Relaxed structures: LaY2Ni4Zn2

In LaY2Ni4Zn2, one Y atom in 8 was replaced by Sc or Ti. All runs used one cell of 36 atoms, in which the atoms and the lattice relaxed.

LaY2Ni4Zn2 (C2/m), relaxed in HSE12s:
{"group": "C2/m", "cell": {"a": 9.668, "b": 4.163, "c": 8.255, "beta": 96.53}, "sites": [["La", "2a", 0, 0, 0], ["Ni", "4i", 0.0852, 0, 0.6294], ["Ni", "4i", 0.2324, 0.5, 0.0882], ["Y", "4i", 0.1277, 0.5, 0.3831], ["Zn", "4i", 0.1817, 0.5, 0.7783]]}

Sc substituting for Y in LaY2Ni4Zn2 (C2/m), 1 in 8, relaxed in r2SCAN:
36
Lattice="0 8.2829 0 1.034 -4.1415 -8.0259 -9.7052 0 0.0292" pbc="T T T"
La -8.639 0 -7.99
Ni -6.434 -2.067 -7.316
Ni -1.569 0 -7.321
Ni -6.434 2.067 -7.316
Ni -1.585 4.141 -7.32
Zn -0.96 -2.072 -6.202
Zn -5.801 0 -6.201
Zn -0.96 2.072 -6.202
Zn -5.827 4.141 -6.176
Ni -5.047 -2.094 -5.004
Ni -0.173 0 -5.042
Ni -5.047 2.094 -5.004
Ni -0.177 4.141 -5.05
Y -7.824 -2.089 -4.91
Y -2.993 0 -4.936
Y -7.824 2.089 -4.91
Y -3.03 4.141 -4.928
Y -5.694 0 -3.061
Y -0.837 2.085 -3.07
Sc -5.695 4.141 -3.082
Y -0.837 6.198 -3.07
Ni -8.426 4.141 -2.959
Ni -8.51 0 -2.938
Ni -3.706 2.099 -2.941
Ni -3.706 6.184 -2.941
Zn -2.87 0 -1.809
Zn -7.681 2.075 -1.802
Zn -2.912 4.141 -1.794
Zn -7.681 6.207 -1.802
Ni -7.079 0 -0.661
Ni -2.226 2.073 -0.684
Ni -7 4.141 -0.725
Ni -2.226 6.21 -0.684
La 0.003 0 -0.019
La -4.854 2.088 -0.024
La -4.854 6.195 -0.024

Sc substituting for Y in LaY2Ni4Zn2 (C2/m), 1 in 8, relaxed in PBEsol:
36
Lattice="0 8.2143 0 1.0317 -4.1071 -7.9581 -9.6051 0 0.0391" pbc="T T T"
La -8.543 0 -7.918
Ni -6.378 -2.049 -7.251
Ni -1.561 0 -7.257
Ni -6.378 2.049 -7.251
Ni -1.58 4.107 -7.259
Zn -0.94 -2.056 -6.143
Zn -5.731 0 -6.138
Zn -0.94 2.056 -6.143
Zn -5.758 4.107 -6.113
Ni -4.982 -2.074 -4.96
Ni -0.16 0 -5
Ni -4.982 2.074 -4.96
Ni -0.16 4.107 -5.005
Y -7.738 -2.068 -4.864
Y -2.955 0 -4.891
Y -7.738 2.068 -4.864
Y -2.987 4.107 -4.884
Y -5.633 0 -3.026
Y -0.825 2.068 -3.039
Sc -5.633 4.107 -3.046
Y -0.825 6.146 -3.039
Ni -8.426 0 -2.901
Ni -3.67 2.079 -2.91
Ni -8.345 4.107 -2.927
Ni -3.67 6.135 -2.91
Zn -2.842 0 -1.794
Zn -7.601 2.058 -1.784
Zn -2.886 4.107 -1.778
Zn -7.601 6.156 -1.784
Ni -2.187 2.056 -0.675
Ni -6.912 4.107 -0.707
Ni -2.187 6.158 -0.675
Ni -6.991 0 -0.647
La 0.001 0 -0.016
La -4.804 2.067 -0.012
La -4.804 6.147 -0.012

Sc substituting for Y in LaY2Ni4Zn2 (C2/m), 1 in 8, relaxed in HSE06:
36
Lattice="0 8.32 0 0.9644 -4.16 -8.1313 -9.6325 0 -0.0453" pbc="T T T"
La -8.64 0 -8.165
Ni -6.489 -2.075 -7.455
Ni -6.489 2.075 -7.455
Ni -1.66 0 -7.422
Ni -1.674 4.16 -7.42
Zn -5.802 0 -6.359
Zn -0.999 -2.08 -6.323
Zn -0.999 2.08 -6.323
Zn -5.827 4.16 -6.34
Ni -5.052 -2.105 -5.112
Ni -0.214 0 -5.109
Ni -5.052 2.105 -5.112
Ni -0.221 4.16 -5.118
Y -7.795 -2.101 -5.035
Y -3.001 0 -5.027
Y -7.795 2.101 -5.035
Y -3.044 4.16 -5.013
Y -5.678 0 -3.152
Sc -5.689 4.16 -3.163
Y -0.86 2.097 -3.123
Ni -8.381 4.16 -3.069
Y -0.86 6.223 -3.123
Ni -8.465 0 -3.044
Ni -3.697 2.11 -3.013
Ni -3.697 6.21 -3.013
Zn -7.636 2.084 -1.864
Zn -7.636 6.236 -1.864
Zn -2.861 0 -1.834
Zn -2.905 4.16 -1.815
Ni -6.916 4.16 -0.806
Ni -6.982 0 -0.743
Ni -2.171 2.08 -0.728
Ni -2.171 6.24 -0.728
La -9.628 0 -0.066
La -4.819 2.093 -0.061
La -4.819 6.227 -0.061

Ti substituting for Y in LaY2Ni4Zn2 (C2/m), 1 in 8, relaxed in r2SCAN:
36
Lattice="0 8.2734 0 1.0077 -4.1367 -7.9958 -9.6651 0 0.0024" pbc="T T T"
Ni -6.424 -2.057 -7.318
Ni -1.55 0 -7.289
Ni -6.424 2.058 -7.318
Ni -1.598 4.137 -7.295
Zn -0.975 -2.073 -6.174
Zn -5.776 0 -6.207
Zn -0.975 2.073 -6.174
Zn -5.841 4.137 -6.16
Ni -5.08 -2.126 -4.957
Ni -0.2 0 -5.016
Ni -5.08 2.126 -4.957
Ni -0.186 4.137 -5.02
Y -7.803 -2.093 -4.91
Y -3.002 0 -4.925
Y -7.803 2.093 -4.91
Y -3.051 4.137 -4.911
Y -5.69 0 -3.073
Y -0.851 2.09 -3.052
Ti -5.659 4.137 -3.116
Y -0.851 6.184 -3.052
Ni -8.283 4.137 -3.002
Ni -8.492 0 -2.944
Ni -3.785 2.142 -2.914
Ni -3.785 6.131 -2.914
Zn -2.878 0 -1.82
Zn -7.624 2.072 -1.833
Zn -2.942 4.137 -1.78
Zn -7.624 6.201 -1.833
Ni -6.848 4.137 -0.835
Ni -7.063 0 -0.675
Ni -2.221 2.074 -0.685
Ni -2.221 6.2 -0.685
La -0.003 0 -0.028
La -4.837 2.087 -0.048
La -9.585 4.137 -0.008
La -4.837 6.186 -0.048

Ti substituting for Y in LaY2Ni4Zn2 (C2/m), 1 in 8, relaxed in PBEsol:
36
Lattice="0 8.2041 0 1.0059 -4.1021 -7.9305 -9.5655 0 0.0128" pbc="T T T"
Ni -6.368 -2.038 -7.256
Ni -6.368 2.038 -7.256
Ni -1.543 0 -7.227
Ni -1.593 4.102 -7.236
Zn -0.953 -2.057 -6.117
Zn -5.705 0 -6.148
Zn -0.953 2.057 -6.117
Zn -5.773 4.102 -6.098
Ni -0.186 0 -4.974
Ni -0.169 4.102 -4.975
Y -7.717 -2.07 -4.867
Ni -5.013 -2.1 -4.921
Y -2.965 0 -4.879
Y -7.717 2.07 -4.867
Ni -5.013 2.1 -4.921
Y -3.007 4.102 -4.868
Ti -5.599 4.102 -3.081
Y -5.629 0 -3.04
Y -0.837 2.075 -3.022
Ni -8.208 4.102 -2.971
Y -0.837 6.129 -3.022
Ni -8.41 0 -2.908
Ni -3.745 2.117 -2.884
Ni -3.745 6.087 -2.884
Zn -2.848 0 -1.807
Zn -7.541 2.055 -1.818
Zn -2.922 4.102 -1.762
Zn -7.541 6.149 -1.818
Ni -6.77 4.102 -0.808
Ni -6.975 0 -0.66
Ni -2.182 2.057 -0.676
Ni -2.182 6.147 -0.676
La -0.005 0 -0.026
La -4.786 2.065 -0.032
La -9.492 4.102 -0.002
La -4.786 6.139 -0.032

Ti substituting for Y in LaY2Ni4Zn2 (C2/m), 1 in 8, relaxed in HSE06:
36
Lattice="0 8.3143 0 0.9343 -4.1572 -8.0997 -9.5811 0 -0.0756" pbc="T T T"
Ni -6.472 -2.066 -7.465
Ni -6.472 2.066 -7.465
Ni -1.641 0 -7.387
Ni -1.689 4.157 -7.39
Zn -5.768 0 -6.37
Zn -1.011 -2.083 -6.293
Zn -1.011 2.083 -6.293
Zn -5.836 4.157 -6.327
Ni -5.081 -2.137 -5.066
Ni -0.241 0 -5.079
Ni -5.081 2.137 -5.066
Ni -0.228 4.157 -5.082
Y -7.763 -2.107 -5.037
Y -3.005 0 -5.018
Y -7.763 2.107 -5.037
Y -3.071 4.157 -4.983
Y -5.666 0 -3.171
Ti -5.663 4.157 -3.193
Y -0.874 2.102 -3.1
Ni -8.218 4.157 -3.118
Y -0.874 6.213 -3.1
Ni -8.44 0 -3.05
Ni -3.786 2.159 -2.989
Ni -3.786 6.155 -2.989
Zn -7.56 2.085 -1.907
Zn -7.56 6.23 -1.907
Zn -2.868 0 -1.848
Zn -2.946 4.157 -1.8
Ni -6.754 4.157 -0.928
Ni -6.961 0 -0.765
Ni -2.165 2.082 -0.731
Ni -2.165 6.232 -0.731
La -4.793 2.085 -0.081
La -9.506 4.157 -0.079
La -4.793 6.23 -0.081
La 0 0 -0.03

Ti substituting for Y in LaY2Ni4Zn2 (C2/m), 1 in 8, relaxed in HSE12s:
36
Lattice="0 8.3175 0 0.9261 -4.1588 -8.1099 -9.5782 0 -0.0851" pbc="T T T"
Ni -6.495 -2.067 -7.482
Ni -6.495 2.067 -7.482
Ni -1.667 0 -7.399
Ni -1.716 4.159 -7.4
Zn -5.775 0 -6.389
Zn -1.02 -2.084 -6.307
Zn -1.02 2.084 -6.307
Zn -5.842 4.159 -6.345
Y -7.759 -2.109 -5.053
Ni -5.087 -2.138 -5.076
Ni -0.245 0 -5.085
Y -7.759 2.109 -5.053
Ni -5.087 2.138 -5.076
Ni -0.235 4.159 -5.092
Y -3.001 0 -5.029
Y -3.08 4.159 -4.987
Y -5.668 0 -3.179
Ti -5.683 4.159 -3.199
Ni -8.435 0 -3.061
Y -0.88 2.104 -3.102
Ni -8.214 4.159 -3.133
Y -0.88 6.214 -3.102
Ni -3.783 2.157 -2.998
Ni -3.783 6.16 -2.998
Zn -7.554 2.088 -1.914
Zn -7.554 6.23 -1.914
Zn -2.864 0 -1.849
Zn -2.949 4.159 -1.803
Ni -6.735 4.159 -0.939
Ni -6.939 0 -0.775
Ni -2.149 2.084 -0.736
Ni -2.149 6.234 -0.736
La -4.792 2.085 -0.085
La -9.506 4.159 -0.087
La -4.792 6.233 -0.085
La 0.002 0 -0.03
